Relaxed structures: Im-3m Na(110) on Pm-3m ScPd3(110)

11 cells of Na(110) on 6 of ScPd3(110), with [1-1-3] along [1-11]; the film is strained by −1.0% and −1.0% in the plane and +1.1% along its normal. The learned potential PET-MAD placed the film on the substrate, for up to three pairs of terminations. DFT then relaxed up to 6 Å on each side of the interface, with the rest of the substrate held and the rest of the film rigid, and the same atoms of each slab alone.

The interface (Na44Pd90Sc30), relaxed in r2SCAN+rVV10:
164
Lattice="3.9657 5.6084 0 -15.8629 11.2168 0 0 0 38.4" pbc="T T F"
Pd 0.001 0.001 7.637
Pd -7.93 5.609 7.637
Pd -3.965 5.609 7.637
Pd 0.001 5.609 7.637
Pd -11.896 11.217 7.637
Pd -7.93 11.217 7.637
Sc -3.962 2.81 7.718
Sc 0.003 2.81 7.718
Sc -11.894 8.418 7.718
Sc -7.928 8.418 7.718
Sc -3.962 8.418 7.718
Sc -11.894 14.027 7.718
Pd -1.981 1.414 8.872
Pd -1.983 4.198 8.872
Pd 1.983 4.198 8.872
Pd -9.913 7.023 8.872
Pd -5.947 7.023 8.872
Pd -1.981 7.023 8.872
Pd -9.914 9.807 8.872
Pd -5.948 9.807 8.872
Pd -1.983 9.807 8.872
Pd -13.879 12.631 8.872
Pd -9.913 12.631 8.872
Pd -9.914 15.415 8.872
Sc 0 0.002 10.345
Pd -3.965 2.808 10.331
Pd 0 2.808 10.331
Sc -7.932 5.611 10.345
Sc -3.966 5.611 10.345
Sc 0 5.611 10.345
Pd -11.897 8.417 10.331
Pd -7.931 8.417 10.331
Pd -3.965 8.417 10.331
Sc -11.898 11.219 10.345
Sc -7.932 11.219 10.345
Pd -11.897 14.025 10.331
Pd -5.949 4.21 11.729
Pd -1.983 4.21 11.729
Pd 1.983 4.21 11.729
Pd -5.949 7.008 11.729
Pd -1.983 7.008 11.729
Pd 1.982 7.008 11.729
Pd -13.88 9.818 11.729
Pd -9.915 9.818 11.729
Pd -5.949 9.818 11.729
Pd -13.881 12.617 11.729
Pd -9.915 12.617 11.729
Pd -5.949 12.617 11.729
Pd 0 0 13.121
Sc -3.966 2.804 13.121
Sc 0 2.804 13.121
Pd -7.931 5.608 13.121
Pd -3.966 5.608 13.121
Pd 0 5.608 13.121
Sc -11.897 8.413 13.121
Sc -7.931 8.413 13.121
Sc -3.966 8.413 13.121
Pd -11.897 11.217 13.121
Pd -7.931 11.217 13.121
Sc -11.897 14.021 13.121
Pd -1.983 1.402 14.523
Pd -5.949 4.206 14.523
Pd -1.983 4.206 14.523
Pd 1.983 4.206 14.523
Pd -9.914 7.01 14.523
Pd -5.949 7.011 14.523
Pd -1.983 7.011 14.523
Pd -13.88 9.815 14.523
Pd -9.914 9.815 14.523
Pd -5.949 9.815 14.523
Pd -13.88 12.619 14.523
Pd -9.914 12.619 14.523
Pd -3.964 2.805 15.911
Pd -0.005 2.798 15.91
Sc -7.925 5.613 15.912
Sc -3.959 5.61 15.914
Sc -0.004 5.607 15.913
Sc 3.959 5.601 15.908
Pd -7.923 8.419 15.906
Pd -3.96 8.418 15.913
Sc -11.899 11.205 15.918
Sc -7.93 11.222 15.919
Pd -11.906 14.011 15.902
Pd -7.931 14.017 15.921
Pd -5.935 4.217 17.316
Pd -1.983 4.213 17.315
Pd 1.968 4.204 17.305
Pd -9.902 7.011 17.305
Pd -5.933 7.008 17.308
Pd -1.976 7.005 17.316
Pd 1.975 7 17.314
Pd -9.908 9.82 17.312
Pd -5.937 9.834 17.318
Pd -13.892 12.593 17.311
Pd -9.924 12.603 17.308
Pd -9.928 15.412 17.298
Sc -7.894 8.434 18.638
Sc -11.943 13.987 18.632
Sc -3.958 2.803 18.665
Sc -0.004 2.782 18.658
Pd -7.906 5.618 18.727
Pd -3.955 5.624 18.738
Pd 0.004 5.595 18.735
Pd 3.941 5.591 18.713
Sc -3.954 8.433 18.66
Pd -11.929 11.151 18.745
Pd -7.91 11.265 18.745
Sc -7.934 14.013 18.696
Pd -10.019 12.595 20.043
Pd -10.012 15.313 20.041
Pd -1.974 1.396 20.093
Pd 1.983 4.115 20.078
Pd -5.926 4.211 20.092
Pd -1.982 4.165 20.084
Pd -9.839 7.104 20.054
Pd -5.931 7.096 20.078
Pd -1.963 7.053 20.086
Pd -9.831 9.828 20.052
Pd -5.945 9.87 20.095
Pd -13.893 12.546 20.088
Na 0.004 5.546 21.676
Na -3.934 5.673 21.704
Na -7.918 5.772 21.696
Na -11.896 16.636 21.71
Na -11.94 10.325 21.81
Na -7.961 12.01 21.787
Na 0.067 2.693 21.929
Na -3.952 8.525 21.933
Na -7.939 8.771 21.948
Na -3.911 2.8 21.976
Na -11.931 13.598 21.953
Na -10.562 7.97 24.623
Na 2.306 5.072 24.719
Na -10.031 14.877 24.731
Na -10.262 11.417 24.784
Na -13.787 12.717 24.807
Na -1.347 3.059 24.901
Na -0.965 6.617 24.892
Na -6.903 10.052 24.877
Na -4.48 4.663 25.006
Na -7.424 6.398 24.983
Na -3.952 8.292 25.153
Na 0.373 0.598 27.849
Na -2.872 2.128 27.849
Na 0.734 4.167 27.849
Na -2.511 5.697 27.849
Na -5.756 7.226 27.849
Na -9 8.756 27.849
Na -2.15 9.266 27.849
Na -12.245 10.285 27.849
Na -5.395 10.795 27.849
Na -8.64 12.325 27.849
Na -11.884 13.854 27.849
Na -1.069 3.151 30.837
Na -4.313 4.681 30.837
Na 2.537 5.191 30.837
Na -7.558 6.211 30.837
Na -0.708 6.72 30.837
Na -10.803 7.74 30.837
Na -3.953 8.25 30.837
Na -7.197 9.78 30.837
Na -10.442 11.309 30.837
Na -13.687 12.839 30.837
Na -10.082 14.878 30.837

The strained slab of Im-3m Na(110) alone (Na44), relaxed in r2SCAN+rVV10:
44
Lattice="3.9657 5.6084 0 -15.8629 11.2168 0 0 0 22.4" pbc="T T F"
Na 0.395 0.582 6.718
Na -2.85 2.112 6.718
Na 0.755 4.151 6.718
Na -2.489 5.681 6.718
Na -5.734 7.21 6.718
Na -8.979 8.74 6.718
Na -2.129 9.25 6.718
Na -12.224 10.269 6.718
Na -5.374 10.779 6.718
Na -8.618 12.309 6.718
Na -11.863 13.838 6.718
Na -1.047 3.131 9.708
Na -4.292 4.661 9.708
Na 2.558 5.171 9.708
Na -7.537 6.191 9.708
Na -0.687 6.7 9.708
Na -10.781 7.72 9.708
Na -3.932 8.23 9.708
Na -7.176 9.759 9.708
Na -10.421 11.289 9.708
Na -13.666 12.819 9.708
Na -10.06 14.858 9.708
Na 0.396 0.577 12.695
Na -2.849 2.106 12.695
Na 0.756 4.146 12.695
Na -2.488 5.675 12.695
Na -5.733 7.205 12.695
Na -8.978 8.734 12.695
Na -2.128 9.244 12.695
Na -12.223 10.264 12.695
Na -5.373 10.774 12.695
Na -8.617 12.303 12.695
Na -11.862 13.833 12.695
Na -1.046 3.13 15.682
Na -4.291 4.66 15.682
Na 2.559 5.17 15.682
Na -7.536 6.189 15.682
Na -0.686 6.699 15.682
Na -10.78 7.719 15.682
Na -3.93 8.229 15.682
Na -7.175 9.758 15.682
Na -10.42 11.288 15.682
Na -13.664 12.817 15.682
Na -10.059 14.857 15.682

The interface (Na44Pd90Sc30), relaxed in r2SCAN+rVV10:
164
Lattice="3.9657 5.6084 0 -15.8629 11.2168 0 0 0 38.4" pbc="T T F"
Pd -5.946 4.224 7.393
Pd -1.98 4.224 7.393
Pd 1.986 4.224 7.393
Pd -5.947 6.996 7.394
Pd -1.982 6.996 7.394
Pd 1.984 6.996 7.394
Pd -13.877 9.833 7.393
Pd -9.911 9.833 7.393
Pd -5.946 9.833 7.393
Pd -13.879 12.605 7.394
Pd -9.913 12.605 7.394
Pd -5.947 12.605 7.394
Sc 0.004 0.005 8.67
Pd -3.962 2.809 8.727
Pd 0.004 2.809 8.727
Sc -7.928 5.613 8.67
Sc -3.962 5.613 8.67
Sc 0.004 5.613 8.67
Pd -11.894 8.417 8.727
Pd -7.928 8.417 8.727
Pd -3.962 8.417 8.727
Sc -11.893 11.222 8.67
Sc -7.928 11.222 8.67
Pd -11.894 14.026 8.727
Pd -1.981 1.402 10.116
Pd -5.947 4.211 10.117
Pd -1.981 4.211 10.117
Pd 1.984 4.211 10.117
Pd -9.912 7.011 10.116
Pd -5.947 7.011 10.116
Pd -1.981 7.011 10.116
Pd -13.879 9.82 10.117
Pd -9.913 9.82 10.117
Pd -5.947 9.82 10.117
Pd -13.878 12.619 10.116
Pd -9.912 12.619 10.116
Pd 0.001 0.003 11.498
Sc -3.963 2.806 11.47
Sc 0.003 2.806 11.47
Pd -7.93 5.612 11.498
Pd -3.965 5.612 11.498
Pd 0.001 5.612 11.498
Sc -11.894 8.415 11.47
Sc -7.928 8.415 11.47
Sc -3.963 8.415 11.47
Pd -11.896 11.22 11.498
Pd -7.93 11.22 11.498
Sc -11.894 14.023 11.47
Pd -1.983 1.402 12.871
Pd -5.949 4.206 12.871
Pd -1.983 4.206 12.871
Pd 1.983 4.206 12.871
Pd -9.914 7.01 12.871
Pd -5.949 7.011 12.871
Pd -1.983 7.011 12.871
Pd -13.88 9.815 12.871
Pd -9.914 9.815 12.871
Pd -5.949 9.815 12.871
Pd -13.88 12.619 12.871
Pd -9.914 12.619 12.871
Sc 0 0 14.273
Pd -3.966 2.804 14.273
Pd 0 2.804 14.273
Sc -7.931 5.608 14.273
Sc -3.966 5.608 14.273
Sc 0 5.608 14.273
Pd -11.897 8.413 14.273
Pd -7.931 8.413 14.273
Pd -3.966 8.413 14.273
Sc -11.897 11.217 14.273
Sc -7.931 11.217 14.273
Pd -11.897 14.021 14.273
Pd -1.991 1.41 15.7
Pd -1.985 4.207 15.702
Pd 1.983 4.212 15.683
Pd -5.95 7.002 15.686
Pd -1.985 7.008 15.7
Pd -13.879 9.816 15.683
Pd -9.911 9.81 15.685
Pd -5.955 9.806 15.678
Pd -1.975 9.805 15.7
Pd -13.875 12.626 15.677
Pd -9.919 12.621 15.685
Pd -5.951 12.616 15.682
Pd 0.006 0.017 17.044
Sc 0.001 2.812 17.012
Sc -7.938 8.403 17.014
Sc -3.97 8.401 17.008
Pd -7.941 11.222 17.049
Pd -3.974 11.195 17.045
Sc -11.892 14.025 17.012
Sc -7.933 14.02 17.003
Pd -3.97 5.599 17.082
Pd 0 5.614 17.073
Sc -0.001 8.412 17.052
Pd -11.891 11.208 17.052
Pd 2.028 4.243 18.526
Pd -9.904 7.015 18.541
Pd -5.998 6.968 18.538
Pd -5.989 9.813 18.519
Pd -13.848 12.611 18.514
Pd -9.929 15.41 18.546
Pd -1.967 1.432 18.596
Pd -1.98 4.183 18.589
Pd -1.991 7.021 18.581
Pd -9.898 9.806 18.556
Pd -2.001 9.782 18.594
Pd -9.938 12.628 18.56
Sc -3.95 5.587 19.634
Sc -0.003 5.616 19.614
Sc -15.82 11.234 19.599
Sc -11.889 11.19 19.606
Sc -7.951 11.245 19.601
Sc -4.015 11.19 19.599
Pd 0.14 2.835 19.806
Pd -11.893 8.413 19.783
Pd -4.098 8.374 19.791
Pd -7.908 8.421 19.864
Pd -11.944 14.008 19.862
Pd -0.02 8.405 19.963
Na -1.647 2.379 21.747
Na -9.962 7.81 21.793
Na -2.438 8.849 21.818
Na -9.881 14.511 21.781
Na 2.163 4.332 21.927
Na -6.133 6.895 21.896
Na -6.105 9.825 21.924
Na -13.762 12.578 21.946
Na -9.917 11.121 22.284
Na -0.678 6.467 22.664
Na -3.575 4.559 22.762
Na -4.599 10.822 24.845
Na -8.359 8.723 24.93
Na -15.225 11.368 24.857
Na -11.479 13.487 24.929
Na -11.891 10.02 24.956
Na -7.946 12.194 24.957
Na 1.041 3.744 25.076
Na -5.043 7.172 25.092
Na -2.398 1.812 25.192
Na -1.638 9.049 25.291
Na -1.982 5.429 25.508
Na -0.561 2.924 28.043
Na -3.805 4.454 28.043
Na 3.045 4.964 28.043
Na -7.05 5.983 28.043
Na -0.2 6.493 28.043
Na -10.295 7.513 28.043
Na -3.445 8.023 28.043
Na -6.69 9.552 28.043
Na -9.934 11.082 28.043
Na -13.179 12.611 28.043
Na -9.574 14.651 28.043
Na -2.363 1.909 31.03
Na 1.242 3.948 31.03
Na -2.003 5.478 31.03
Na -5.247 7.007 31.03
Na -8.492 8.537 31.03
Na -1.642 9.046 31.03
Na -11.737 10.066 31.03
Na -4.887 10.576 31.03
Na -14.981 11.596 31.03
Na -8.131 12.106 31.03
Na -11.376 13.635 31.03
